Relaxed structures from a DFT study of Al on Si's site next to N on Si's site in Si (Fd-3m)

They can include metastable forms and reference structures, such as a clean host or a free molecule. Learned potentials proposed many of the starting structures, and made any amorphous part.

A periodic cell (AlNSi254, charge -1, net moment 1 μB), relaxed in DD-r2SCAN (8.5% exact exchange):
256
Lattice="-10.8755 10.8755 10.8755 10.8755 -10.8755 10.8755 10.8755 10.8755 -10.8755" pbc="T T T"
Si 8.155 10.873 -8.153
Si 14.946 6.802 -6.797
Si 6.796 9.511 -6.793
Si 12.227 9.513 -6.796
Si 9.515 12.234 -6.792
Si 16.304 5.442 -5.439
Si 8.153 8.149 -5.432
Si 13.587 8.158 -5.434
Si 5.448 10.876 -5.425
Si 10.874 10.874 -5.43
Si 6.786 6.78 -4.09
Si 12.227 6.796 -4.075
Si 9.516 9.511 -4.069
Si 6.815 12.233 -4.056
Si 16.304 2.717 -2.714
Si 8.15 5.432 -2.724
Si 13.592 5.431 -2.725
Si 5.435 8.149 -2.726
Si 10.878 8.16 -2.705
Si 8.187 10.876 -2.682
Si 5.438 13.601 -2.719
Si 14.946 1.359 -1.354
Si 1.358 4.08 -1.356
Si 6.786 4.066 -1.376
Si 12.227 4.081 -1.36
Si 17.67 4.074 -1.357
Si 4.074 6.794 -1.362
Si 9.509 6.794 -1.361
Si 14.961 6.786 -1.369
Si 1.359 9.52 -1.358
Si 6.792 9.512 -1.363
Si 4.077 12.24 -1.362
Si 4.078 17.668 -1.358
Si 20.377 1.359 -1.345
Si 16.313 -0.001 0
Si 2.72 2.714 -0.003
Si 8.153 2.724 -0.007
Si 13.587 2.722 0.002
Si 19.023 2.715 0.011
Si 0.003 5.437 0.005
Si 5.435 5.43 -0.007
Si 10.878 5.451 0.004
Si 2.718 8.155 -0.001
Si 8.144 8.152 -0.004
Si 5.434 10.876 -0.001
Si 2.714 13.612 -0.017
Si 5.436 16.306 0.002
Si -0.001 21.747 -0.001
Si 1.363 1.353 1.358
Si 6.796 1.363 1.355
Si 12.227 1.36 1.357
Si 17.665 1.359 1.368
Si -1.351 4.068 1.362
Si 4.077 4.076 1.358
Si 9.516 4.086 1.355
Si 14.95 4.082 1.362
Si 1.359 6.798 1.364
Si 6.792 6.793 1.356
Si 12.241 6.82 1.359
Si -1.36 9.52 1.364
Si 4.075 9.516 1.36
Si 9.5 9.51 1.354
Si 1.358 12.245 1.353
Si 6.795 12.232 1.362
Si 4.074 14.953 1.36
Si 1.356 17.676 1.356
Si 5.437 -2.72 2.718
Si 2.721 -0.003 2.721
Si 8.155 0.003 2.717
Si 13.597 0.001 2.716
Si 0.007 2.709 2.722
Si 5.448 2.73 2.72
Si 10.874 2.726 2.718
Si 16.31 2.722 2.725
Si -2.703 5.424 2.722
Si 2.719 5.434 2.722
Si 8.187 5.474 2.72
Si 13.597 5.454 2.717
Si -0.001 8.155 2.724
Si 5.434 8.155 2.72
Si 10.945 8.257 2.71
Si 2.713 10.874 2.718
Si 8.156 10.881 2.725
Si -0.007 13.594 2.718
Si 5.432 13.593 2.718
Si 2.713 16.315 2.718
Si -0.013 19.022 2.722
Si 9.501 -4.064 4.079
Si 6.79 -1.351 4.078
Si 12.238 -1.362 4.072
Si 4.082 1.365 4.079
Si 9.515 1.364 4.078
Si 14.958 1.36 4.085
Si -4.079 4.084 4.085
Si 1.364 4.07 4.084
Si 6.815 4.1 4.077
Si 12.238 4.09 4.072
Si -1.348 6.783 4.087
Si 4.077 6.794 4.084
Si 9.569 6.859 4.065
Si -4.073 9.503 4.093
Si 1.358 9.508 4.089
Si 6.795 9.518 4.076
Si -1.369 12.23 4.074
Si 4.073 12.232 4.077
Si 9.488 12.258 4.102
Si 1.352 14.954 4.078
Si 6.785 14.96 4.079
Si -1.382 17.652 4.074
Si 10.852 -5.413 5.443
Si 8.148 -2.708 5.435
Si 13.595 -2.723 5.434
Si 5.435 0.006 5.442
Si 10.882 0.003 5.429
Si -2.717 2.72 5.448
Si 2.722 2.714 5.447
Si 8.158 2.728 5.44
Si 13.597 2.727 5.434
Si 0.007 5.424 5.45
Si 5.438 5.437 5.445
Si 10.886 5.465 5.425
Si -2.709 8.145 5.435
Si 8.165 8.166 5.433
Si -0.007 10.873 5.438
Si 5.432 10.874 5.437
Si -2.749 13.58 5.424
Si 2.713 13.591 5.435
Si -0.012 16.309 5.44
Si 2.714 8.138 5.456
Si 8.131 13.609 5.453
Si 12.251 6.886 6.711
Si -4.145 12.202 6.727
Si 9.507 -6.79 6.805
Si 6.795 -4.077 6.794
Si 12.233 -4.075 6.8
Si 4.075 -1.357 6.802
Si 9.525 -1.358 6.787
Si 14.952 -1.362 6.795
Si 1.363 1.353 6.81
Si 6.796 1.365 6.803
Si 12.24 1.365 6.79
Si -1.351 4.067 6.816
Si 4.08 4.072 6.81
Si 9.525 4.096 6.787
Si 14.956 4.091 6.791
Si -4.076 6.798 6.801
Si 1.362 6.765 6.831
Si 6.804 6.802 6.791
Si -6.782 9.512 6.793
Si -1.363 9.51 6.799
Si 4.074 9.516 6.797
Si 9.526 9.529 6.783
Si 1.352 12.234 6.798
Si 6.785 12.235 6.804
Si -1.38 14.941 6.785
Si 4.074 14.949 6.793
Si 8.173 0.003 8.143
Si 10.883 2.73 8.143
Si 13.591 5.49 8.107
Si 10.882 8.169 8.138
Si -2.755 10.879 8.122
Si -5.449 13.583 8.129
Si 10.852 -8.152 8.182
Si 8.151 -5.434 8.161
Si 13.595 -5.444 8.151
Si 5.441 -2.719 8.153
Si 10.879 -2.715 8.156
Si 2.722 -0.003 8.174
Si 13.594 0.002 8.154
Si 0.01 2.706 8.184
Si 5.432 2.713 8.176
Si -2.718 5.434 8.16
Si 2.715 5.388 8.21
Si 8.157 5.441 8.153
Si -5.447 8.148 8.161
Si -0.002 8.15 8.163
Si 5.436 8.158 8.151
Si 2.713 10.874 8.159
Si 8.158 10.877 8.152
Si -0.012 13.596 8.153
Si 9.522 -4.079 9.516
Si 1.366 -1.36 9.54
Si 6.82 -1.367 9.498
Si 4.077 1.348 9.548
Si 9.527 1.367 9.503
Si -4.072 4.072 9.522
Si 6.8 4.081 9.517
Si 12.238 4.111 9.484
Si -1.353 6.784 9.524
Si 4.079 6.798 9.512
Si 9.523 6.804 9.503
Si -4.081 9.512 9.508
Si 1.356 9.512 9.52
Si 6.798 9.515 9.512
Si -6.801 12.231 9.504
Si -1.382 12.23 9.497
Si -1.307 1.346 9.579
Si 1.376 3.992 9.605
Si 5.441 -5.442 10.876
Si 2.74 -2.727 10.869
Si 8.168 -2.722 10.873
Si 5.478 -0.005 10.857
Si 10.875 0.004 10.874
Si -2.711 2.713 10.886
Si 8.166 2.715 10.864
Si 0.006 5.419 10.888
Si 5.429 5.441 10.868
Si 10.873 5.443 10.869
Si -8.159 8.159 10.871
Si -2.719 8.153 10.873
Si 2.717 8.151 10.879
Si 8.157 8.153 10.873
Si -5.439 10.877 10.869
Si -0.013 10.878 10.866
Si 0.07 -0.01 10.977
Si 2.72 2.595 11.025
Si 6.82 -4.097 12.228
Si 4.187 -1.435 12.16
Si 6.802 1.373 12.223
Si -1.35 4.063 12.248
Si 4.094 4.073 12.231
Si 9.512 4.08 12.229
Si -4.078 6.793 12.235
Si 1.364 6.786 12.243
Si 6.795 6.789 12.232
Si -6.796 9.515 12.232
Si -1.362 9.515 12.233
Si 4.08 9.512 12.235
Si 9.513 9.513 12.235
Si 1.443 1.179 12.549
Si 5.478 -2.738 13.59
Si 8.143 -0.003 13.592
Si 5.346 2.626 13.568
Si 0.003 2.712 13.63
Si -2.717 5.433 13.597
Si 2.713 5.416 13.602
Si 8.121 5.402 13.599
Si 5.437 8.15 13.596
Si -0.001 8.155 13.591
N 2.264 0.23 13.825
Al 3.72 1.139 14.734
Si 1.443 -1.047 14.774
Si 4.077 -4.048 14.943
Si 6.731 4.008 14.922
Si 1.333 4.095 14.991
Si 4.074 6.785 14.951
Si 2.72 -2.571 16.19
Si 5.346 -0.027 16.221
Si 5.432 -5.42 16.308
Si 0.003 0.035 16.307
Si 2.682 2.709 16.304
Si 5.427 5.409 16.302
Si 1.333 1.396 17.691
Si 4.051 4.059 17.654
Si 2.713 0.007 19.011
Si 1.364 -1.352 20.381

A periodic cell (AlNSi254), relaxed in r2SCAN:
256
Lattice="-10.8885 10.8885 10.8885 10.8885 -10.8885 10.8885 10.8885 10.8885 -10.8885" pbc="T T T"
Si 9.528 9.527 -9.529
Si 10.892 8.169 -8.166
Si 8.167 10.888 -8.166
Si 9.539 6.811 -6.8
Si 6.818 9.525 -6.793
Si 5.449 5.442 -5.442
Si 10.896 5.452 -5.433
Si 8.191 8.168 -5.421
Si 9.534 4.088 -4.078
Si 14.975 4.111 -4.055
Si 6.812 6.806 -4.078
Si 12.259 6.816 -4.068
Si 4.083 9.526 -4.084
Si 6.799 12.254 -4.095
Si 9.563 9.531 -4.046
Si 5.449 2.724 -2.724
Si 10.896 2.733 -2.714
Si 8.179 5.452 -2.714
Si 13.615 5.489 -2.677
Si 5.446 8.166 -2.721
Si 10.95 8.175 -2.659
Si 2.722 10.889 -2.723
Si 8.158 10.893 -2.732
Si 5.442 13.634 -2.747
Si 2.717 16.323 -2.714
Si 9.539 1.366 -1.355
Si 14.973 1.36 -1.361
Si 6.812 4.088 -1.36
Si 4.083 6.798 -1.368
Si 1.361 9.526 -1.361
Si 6.807 9.528 -1.361
Si 9.514 12.249 -1.378
Si 4.085 12.262 -1.374
Si 1.355 14.96 -1.355
Si 12.259 4.098 -1.35
Si 9.543 6.817 -1.349
Si 5.45 0.006 -0.001
Si 10.892 0 0.003
Si 2.723 2.721 -0.003
Si 8.191 2.745 0.002
Si 13.614 2.723 0.003
Si 0.003 5.441 -0.003
Si 5.446 5.445 0
Si 10.95 5.507 0.009
Si 2.724 8.164 -0.002
Si 8.172 8.173 0.007
Si -0.002 10.885 0.003
Si 5.445 10.894 -0.006
Si 2.722 13.606 0.003
Si 2.715 19.049 -0.001
Si 4.081 -1.36 1.359
Si 9.528 -1.363 1.361
Si 14.97 -1.364 1.363
Si 1.35 1.371 1.359
Si 6.818 1.373 1.359
Si 12.251 1.361 1.364
Si 17.694 1.36 1.36
Si 4.083 4.082 1.36
Si 9.563 4.12 1.365
Si 14.972 4.088 1.361
Si 1.361 6.805 1.36
Si 6.807 6.805 1.362
Si 12.332 6.894 1.392
Si 4.085 9.529 1.363
Si 9.543 9.529 1.363
Si 1.36 12.247 1.364
Si 6.809 12.248 1.359
Si 4.084 14.971 1.361
Si 1.348 17.68 1.359
Si 16.338 -2.723 2.728
Si 2.716 0.005 2.72
Si 8.167 0 2.722
Si 13.605 -0.003 2.728
Si -0.018 2.739 2.721
Si 5.441 2.718 2.722
Si 10.888 2.724 2.725
Si 16.33 2.723 2.719
Si 2.722 5.443 2.723
Si 8.158 5.434 2.727
Si 13.607 5.444 2.726
Si -0.002 8.169 2.719
Si 5.445 8.16 2.728
Si 10.879 8.156 2.746
Si -2.723 10.892 2.726
Si 2.724 10.894 2.728
Si 8.173 10.885 2.719
Si -0.002 13.61 2.725
Si 5.447 13.609 2.721
Si -2.713 16.34 2.727
Si 2.721 16.332 2.722
Si 4.084 -4.084 4.082
Si 1.362 -1.358 4.083
Si 6.805 -1.363 4.082
Si 12.239 -1.363 4.094
Si -1.366 1.366 4.083
Si 4.079 1.359 4.083
Si 9.522 1.361 4.088
Si 14.968 1.361 4.081
Si 1.355 4.088 4.083
Si 6.799 4.071 4.088
Si 12.244 4.083 4.088
Si -1.376 6.816 4.074
Si 4.085 6.792 4.096
Si 9.514 6.788 4.083
Si 1.36 9.531 4.081
Si 6.809 9.525 4.082
Si -1.361 12.254 4.088
Si 4.084 12.26 4.094
Si -4.067 14.985 4.083
Si 1.361 14.976 4.088
Si 2.725 -2.72 5.446
Si 8.169 -2.726 5.441
Si 13.611 -2.725 5.443
Si 0 0.003 5.446
Si 5.441 -0.004 5.446
Si 16.33 0 5.44
Si -2.73 2.733 5.437
Si 2.719 2.721 5.446
Si 13.607 2.724 5.444
Si -0.012 5.452 5.437
Si -2.785 8.175 5.382
Si 2.722 8.169 5.44
Si 8.168 8.161 5.446
Si -0.002 10.891 5.444
Si 5.447 10.887 5.443
Si 10.87 -0.002 5.462
Si 8.158 2.714 5.455
Si 5.442 5.419 5.468
Si 10.882 5.44 5.451
Si 13.586 8.156 5.454
Si -5.435 10.912 5.454
Si -2.718 13.617 5.451
Si 2.723 13.628 5.462
Si 6.813 -4.092 6.798
Si 12.251 -4.091 6.799
Si 4.083 -1.362 6.811
Si 9.499 -1.365 6.833
Si 1.356 1.366 6.805
Si 6.794 1.351 6.82
Si 12.244 1.361 6.81
Si 4.079 4.047 6.842
Si -1.367 4.088 6.799
Si 9.522 4.076 6.811
Si 14.968 4.12 6.769
Si -4.096 6.817 6.789
Si 1.355 6.811 6.794
Si 6.804 6.798 6.81
Si 12.25 6.788 6.819
Si -1.398 9.531 6.769
Si 4.084 9.527 6.804
Si 9.55 9.528 6.782
Si -4.067 12.249 6.819
Si 6.812 12.248 6.799
Si 1.361 12.254 6.81
Si -0.024 8.168 8.141
Si 8.174 -5.452 8.158
Si 13.615 -5.458 8.153
Si 5.453 -2.731 8.157
Si 10.891 -2.726 8.163
Si 2.718 0.003 8.166
Si 8.121 -0.005 8.211
Si -0.007 2.728 8.162
Si 5.435 2.66 8.229
Si 10.877 2.714 8.174
Si 8.158 5.431 8.174
Si -2.731 5.452 8.153
Si 2.717 5.452 8.157
Si -5.452 8.173 8.16
Si 5.444 8.164 8.167
Si 10.886 8.161 8.165
Si -2.713 10.893 8.174
Si 2.721 10.888 8.165
Si 8.179 10.884 8.153
Si 5.447 13.607 8.163
Si 6.813 -6.813 9.519
Si 12.251 -6.811 9.52
Si 9.535 -4.092 9.519
Si 9.512 1.351 9.538
Si -4.084 4.088 9.52
Si 1.361 4.096 9.511
Si 6.793 4.066 9.54
Si -6.807 6.805 9.525
Si -1.367 6.806 9.52
Si 4.082 6.803 9.527
Si 9.522 6.798 9.528
Si -4.083 9.528 9.525
Si 1.348 9.525 9.514
Si 6.812 9.527 9.52
Si -6.804 12.248 9.523
Si 4.11 -4.025 9.585
Si 6.747 -1.389 9.585
Si 1.443 -1.331 9.617
Si 4.052 1.278 9.617
Si 8.169 -8.17 10.885
Si 5.453 -5.453 10.879
Si 8.175 -2.731 10.879
Si -0.01 0.024 10.879
Si -2.721 2.724 10.883
Si 2.697 2.731 10.879
Si 8.103 2.66 10.897
Si -5.445 5.445 10.886
Si -0.002 5.442 10.883
Si 5.437 5.438 10.896
Si 10.865 5.419 10.891
Si -2.724 8.166 10.886
Si 2.715 8.165 10.883
Si 8.165 8.164 10.888
Si 5.446 10.886 10.887
Si 2.954 -2.542 11.068
Si 5.264 -0.233 11.068
Si 9.499 -6.778 12.246
Si 6.747 -4.025 12.222
N 4.17 -1.448 12.163
Si 9.522 -1.362 12.249
Si 1.41 1.311 12.213
Si -4.077 6.798 12.25
Si 1.361 6.801 12.247
Si 6.715 1.278 12.28
Si 9.49 4.047 12.253
Si -1.338 4.06 12.25
Si 4.081 4.067 12.251
Si 6.805 6.803 12.251
Si 5.264 -2.542 13.378
Al 2.947 -0.226 13.385
Si 8.121 -5.399 13.605
Si 0.044 2.678 13.591
Si 5.454 2.731 13.635
Si -2.709 5.43 13.606
Si 2.724 5.437 13.608
Si -5.443 8.164 13.608
Si 0.001 8.163 13.61
Si 4.052 -3.994 14.889
Si 1.41 -1.398 14.922
Si 6.715 -1.331 14.889
Si 4.119 1.311 14.922
Si 6.794 -6.791 14.962
Si -1.34 1.351 14.962
Si -4.076 4.077 14.97
Si 1.37 4.062 14.962
Si -1.356 6.798 14.97
Si 4.085 6.801 14.971
Si 5.435 -5.382 16.271
Si 0.044 -0.02 16.288
Si -2.709 2.712 16.323
Si 2.741 2.678 16.288
Si -5.441 5.441 16.33
Si 0.01 5.43 16.323
Si 4.081 -1.36 17.678
Si 1.37 1.351 17.673
Si -1.354 4.075 17.686
Si 4.082 4.06 17.671
Si 2.724 -0.003 19.048
Si 0.01 2.712 19.041
Si 1.361 -1.363 20.412
Si -1.356 1.359 20.408
Si 0.001 -0.001 21.774

A periodic cell (AlNSi254, charge -1, net moment 1 μB), relaxed in r2SCAN:
256
Lattice="-10.8885 10.8885 10.8885 10.8885 -10.8885 10.8885 10.8885 10.8885 -10.8885" pbc="T T T"
Si 8.164 10.886 -8.162
Si 14.964 6.81 -6.805
Si 6.804 9.523 -6.801
Si 12.242 9.524 -6.804
Si 9.526 12.248 -6.8
Si 16.324 5.448 -5.445
Si 8.163 8.159 -5.439
Si 13.604 8.168 -5.44
Si 5.455 10.889 -5.432
Si 10.887 10.887 -5.437
Si 6.794 6.788 -4.095
Si 12.242 6.804 -4.08
Si 9.528 9.523 -4.074
Si 6.823 12.248 -4.061
Si 16.324 2.72 -2.717
Si 8.16 5.439 -2.727
Si 13.608 5.438 -2.728
Si 5.442 8.159 -2.729
Si 10.891 8.169 -2.708
Si 8.196 10.889 -2.685
Si 5.445 13.617 -2.722
Si 14.964 1.361 -1.356
Si 1.359 4.085 -1.358
Si 6.794 4.071 -1.378
Si 12.242 4.086 -1.362
Si 17.691 4.079 -1.359
Si 4.078 6.802 -1.364
Si 9.52 6.803 -1.363
Si 14.979 6.796 -1.37
Si 1.361 9.531 -1.36
Si 6.8 9.524 -1.364
Si 4.081 12.254 -1.364
Si 4.083 17.689 -1.36
Si 20.401 1.361 -1.347
Si 16.332 -0.001 0
Si 2.723 2.717 -0.003
Si 8.163 2.727 -0.007
Si 13.604 2.725 0.002
Si 19.046 2.719 0.011
Si 0.003 5.443 0.005
Si 5.442 5.437 -0.007
Si 10.891 5.457 0.004
Si 2.721 8.165 -0.001
Si 8.154 8.162 -0.004
Si 5.441 10.889 -0.001
Si 2.717 13.628 -0.017
Si 5.443 16.326 0.002
Si -0.001 21.773 -0.001
Si 1.364 1.355 1.36
Si 6.804 1.364 1.357
Si 12.242 1.361 1.359
Si 17.686 1.36 1.37
Si -1.353 4.073 1.364
Si 4.082 4.081 1.359
Si 9.528 4.091 1.357
Si 14.968 4.087 1.364
Si 1.361 6.806 1.366
Si 6.8 6.801 1.358
Si 12.255 6.828 1.361
Si -1.362 9.531 1.366
Si 4.08 9.527 1.361
Si 9.511 9.521 1.355
Si 6.803 12.247 1.364
Si 1.359 12.259 1.354
Si 4.078 14.971 1.362
Si 1.358 17.697 1.358
Si 5.444 -2.723 2.722
Si 2.725 -0.003 2.724
Si 8.164 0.003 2.72
Si 13.613 0.001 2.72
Si 0.006 2.713 2.725
Si 5.455 2.734 2.723
Si 10.887 2.729 2.721
Si 16.33 2.726 2.729
Si -2.707 5.431 2.725
Si 2.722 5.441 2.725
Si 8.196 5.48 2.723
Si 13.613 5.461 2.72
Si -0.001 8.164 2.727
Si 5.441 8.164 2.723
Si 10.958 8.266 2.713
Si 2.716 10.887 2.721
Si 8.166 10.894 2.729
Si -0.007 13.611 2.721
Si 5.438 13.609 2.722
Si 2.716 16.334 2.722
Si -0.013 19.044 2.725
Si 9.513 -4.069 4.084
Si 6.798 -1.353 4.083
Si 12.253 -1.363 4.077
Si 4.087 1.367 4.084
Si 9.526 1.366 4.082
Si 14.976 1.361 4.09
Si -4.084 4.088 4.089
Si 1.366 4.075 4.089
Si 6.823 4.105 4.082
Si 12.253 4.095 4.077
Si -1.35 6.792 4.092
Si 4.081 6.802 4.089
Si 9.58 6.867 4.071
Si -4.078 9.514 4.098
Si 1.359 9.52 4.094
Si 6.803 9.529 4.081
Si -1.371 12.245 4.079
Si 4.078 12.247 4.082
Si 9.5 12.272 4.107
Si 1.354 14.972 4.083
Si 6.793 14.977 4.084
Si -1.384 17.674 4.079
Si 10.865 -5.42 5.45
Si 8.158 -2.712 5.442
Si 13.611 -2.726 5.44
Si 5.441 0.006 5.448
Si 10.895 0.002 5.435
Si 8.168 2.731 5.446
Si 13.613 2.73 5.44
Si 10.899 5.471 5.432
Si -2.712 8.154 5.441
Si 8.175 8.176 5.439
Si -0.007 10.886 5.445
Si 5.438 10.887 5.443
Si -2.752 13.597 5.431
Si 2.716 13.607 5.442
Si -0.012 16.328 5.446
Si -2.72 2.723 5.454
Si 2.725 2.717 5.453
Si 0.007 5.43 5.456
Si 5.445 5.444 5.451
Si 2.717 8.148 5.463
Si 8.141 13.625 5.459
Si 12.266 6.894 6.72
Si -4.149 12.217 6.736
Si 9.519 -6.798 6.813
Si 6.803 -4.082 6.802
Si 12.248 -4.08 6.808
Si 4.08 -1.359 6.81
Si 9.536 -1.359 6.796
Si 14.97 -1.363 6.803
Si 1.364 1.354 6.818
Si 6.805 1.367 6.811
Si 12.254 1.366 6.798
Si -1.352 4.072 6.824
Si 4.085 4.077 6.818
Si 9.536 4.101 6.795
Si 14.974 4.096 6.799
Si -4.081 6.806 6.809
Si 1.364 6.773 6.839
Si 6.812 6.81 6.8
Si -6.79 9.523 6.801
Si -1.365 9.521 6.807
Si 4.079 9.527 6.805
Si 9.538 9.54 6.79
Si 1.354 12.249 6.806
Si 6.793 12.249 6.812
Si -1.382 14.959 6.793
Si 4.079 14.967 6.801
Si 13.607 5.496 8.117
Si 10.895 8.178 8.148
Si -2.758 10.892 8.131
Si -5.455 13.599 8.139
Si 10.865 -8.162 8.191
Si 13.611 -5.451 8.16
Si 8.16 -5.44 8.171
Si 5.447 -2.722 8.163
Si 10.892 -2.718 8.166
Si 2.725 -0.003 8.184
Si 8.182 0.003 8.154
Si 13.611 0.002 8.163
Si 0.01 2.709 8.194
Si 5.438 2.716 8.185
Si 10.896 2.733 8.153
Si -2.721 5.44 8.17
Si 2.718 5.395 8.219
Si 8.167 5.447 8.163
Si -5.453 8.158 8.171
Si -0.002 8.159 8.172
Si 5.443 8.168 8.16
Si 2.716 10.887 8.169
Si 8.168 10.89 8.162
Si -0.012 13.612 8.163
Si 9.533 -4.084 9.527
Si 6.827 -1.369 9.511
Si 9.539 1.369 9.514
Si -4.077 4.077 9.533
Si 6.808 4.086 9.529
Si 12.252 4.116 9.496
Si -1.354 6.792 9.535
Si 4.084 6.806 9.523
Si 9.534 6.812 9.514
Si -4.086 9.524 9.52
Si 1.358 9.523 9.532
Si 6.806 9.526 9.523
Si -6.809 12.246 9.516
Si -1.384 12.245 9.508
Si 1.367 -1.362 9.551
Si -1.308 1.348 9.59
Si 4.082 1.35 9.559
Si 1.377 3.997 9.616
Si 5.447 -5.448 10.889
Si 2.743 -2.728 10.883
Si 8.177 -2.725 10.887
Si 5.483 -0.005 10.872
Si 10.887 0.004 10.887
Si -2.714 2.717 10.899
Si 8.176 2.718 10.877
Si 0.006 5.425 10.901
Si 5.435 5.448 10.881
Si 10.886 5.45 10.882
Si -8.169 8.169 10.884
Si -2.722 8.163 10.886
Si 2.72 8.161 10.891
Si 8.166 8.163 10.885
Si -5.446 10.889 10.882
Si -0.013 10.891 10.879
Si 0.07 -0.01 10.989
Si 2.723 2.599 11.037
Si 6.827 -4.101 12.243
Si 4.189 -1.433 12.178
Si 6.81 1.375 12.237
Si 4.099 4.078 12.246
Si 9.524 4.084 12.244
Si -4.082 6.801 12.249
Si 6.803 6.797 12.247
Si -6.804 9.527 12.246
Si -1.364 9.527 12.248
Si 4.085 9.523 12.249
Si 9.525 9.525 12.249
Si -1.351 4.067 12.263
Si 1.366 6.794 12.258
Si 1.445 1.18 12.561
Si 5.483 -2.739 13.606
Si 8.153 -0.003 13.608
Si 5.353 2.629 13.585
Si 0.004 2.714 13.646
Si -2.72 5.439 13.613
Si 2.717 5.422 13.618
Si 8.13 5.409 13.615
Si -0.001 8.165 13.607
Si 5.443 8.159 13.612
N 2.272 0.226 13.838
Si 1.445 -1.051 14.791
Al 3.728 1.14 14.751
Si 6.739 4.013 14.94
Si 4.082 -4.053 14.961
Si 1.335 4.1 15.009
Si 4.079 6.793 14.969
Si 2.723 -2.575 16.21
Si 5.353 -0.027 16.241
Si 5.438 -5.426 16.328
Si 0.004 0.034 16.326
Si 2.686 2.711 16.322
Si 5.433 5.416 16.322
Si 1.335 1.398 17.711
Si 4.056 4.064 17.675
Si 2.717 0.007 19.033
Si 1.366 -1.354 20.405
